Computed properties of Cu2GeSb2 (I-42d)

Cu2GeSb2 was built from Cu2SiP2 (I-42d; itself a constructed crystal) by replacing Si by Ge, then replacing P by Sb.

The geometry is from r2SCAN (VASP, 500 eV cutoff) under symmetry constraints. Values from PBEsol (VASP) and the machine-learned potential PET-OMat-S follow a separate relaxation.

Computing times, on virtual CPUs of a shared Intel Xeon server
Method | k-points | One run
r2SCAN (VASP) | 7×7×7 | not given
r2SCAN (GPAW) | 7×7×7 | 3.9 min on 8 CPUs
PBEsol (VASP) | 7×7×7 | not given
revTPSS (VASP) | 7×7×7 | not given
HSE06 (VASP) | 6×6×6 | not given
PET-OMat-S | n/a | under 1 s on 1 CPU
One run is the wall time to compute the 10-atom cell from scratch, at fixed geometry with those k-points, plus any analysis of its bands, orbitals and charges, which differs between methods. HSE06 (VASP) takes its exact exchange from every second k-point along each axis.

A machine-learned potential finds that this structure, once disturbed, distorts and gains at least 96 meV per atom. The density of states is a broadened average over interpolated bands, and can be 20% or more from the value at the Fermi level itself.

The crystal is tetragonal, I-42d (No. 122), with a = 7.190 Å, c = 8.968 Å. Its sites are Ge 4a (0, 0, 0); Sb 8d (1/4, 0.279, 0.375); Cu 8d (0.421, 1/4, 0.125).

At 0 K, PET-OMat-S finds it unstable, with imaginary vibration at the zone centre (down to 72i cm⁻¹). In r2SCAN it is unstable against its elements.

Property | Method and value
Formation energy (eV/atom) | r2SCAN gives 0.273, PBEsol gives 0.312, PET-OMat-S gives 0.280
Volume per atom (Å³) | r2SCAN gives 23.18, PBEsol gives 22.66, PET-OMat-S gives 23.72
Density of states at E_F (states/eV per atom) | r2SCAN gives 0.11, PBEsol gives 0.14

It has no band gap in r2SCAN. It has none in HSE06 either.